Relaxed surfaces of Pd8CuAg5Hg2 (C2/m)

Miller indices refer to the conventional cell with roughly a = 9.9 Å, b = 5.6 Å, c = 11.2 Å, beta = 124.0°. A slab's termination, or an adsorbate's site, needn't be the most stable one. Unless it was free, the lattice is the bulk crystal's, which may come from another functional.

A (001) slab with O2H added as an adsorbate (Ag5CuHHg2O2Pd8), relaxed in RPBE with the first 8 atoms held:
19
Lattice="5.7299 0 0 2.8649 5.0406 0 0 0 21.5089" pbc="T T F"
Ag 1.453 0.679 5.883
Ag 4.277 0.679 5.883
Ag 2.865 3.216 6.017
Pd 5.73 3.221 6.033
Hg 5.73 1.604 8.316
Pd 2.865 1.573 8.374
Pd 4.312 4.132 8.363
Pd 7.148 4.132 8.363
Cu 5.732 5.01 10.65
Pd 5.73 0.023 10.685
Ag 1.445 2.521 10.686
Ag 4.281 2.522 10.685
Pd 4.289 0.784 12.945
Pd 5.723 3.319 12.945
Pd 1.448 0.774 12.951
Hg 2.853 3.409 13.157
O 2.838 0.877 14.636
O 5.756 4.655 15.425
H 4.942 4.753 15.96

A (001) slab with O2H added as an adsorbate (Ag5CuHHg2O2Pd8), relaxed in RPBE with the first 8 atoms held:
19
Lattice="5.7299 0 0 2.8649 5.0406 0 0 0 21.5089" pbc="T T F"
Hg 2.865 3.421 5.722
Pd 1.447 0.872 6.081
Pd 4.283 0.872 6.081
Pd 5.73 3.444 6.054
Pd 0 0 8.322
Cu 2.865 0 8.322
Ag 1.432 2.52 8.322
Ag 4.297 2.52 8.322
Pd 2.852 1.581 10.615
Pd 7.124 4.153 10.601
Hg 5.725 1.596 10.702
Pd 4.334 4.162 10.672
Ag 2.787 3.219 12.925
Ag 4.146 0.652 13.026
Pd 5.626 3.199 13.032
Ag 1.353 0.657 13.185
O 6.057 2.179 14.849
O 7.107 2.803 15.682
H 6.556 3.369 16.257

A (001) slab with O2H added as an adsorbate (Ag5CuHHg2O2Pd8), relaxed in RPBE with the first 8 atoms held:
19
Lattice="5.7299 0 0 2.8649 5.0406 0 0 0 21.5089" pbc="T T F"
Ag 1.453 0.679 5.883
Ag 4.277 0.679 5.883
Ag 2.865 3.216 6.017
Pd 5.73 3.221 6.033
Hg 5.73 1.604 8.316
Pd 2.865 1.573 8.374
Pd 4.312 4.132 8.363
Pd 7.148 4.132 8.363
Cu 5.715 5.031 10.641
Pd 5.699 0.027 10.693
Ag 1.44 2.517 10.678
Ag 4.263 2.52 10.682
Pd 5.72 3.425 12.884
Pd 1.436 0.855 12.952
Pd 4.268 0.857 13.012
Hg 2.855 3.455 13.161
O 3.806 1.04 15.014
O 2.367 0.912 15.242
H 5.164 5.019 15.534
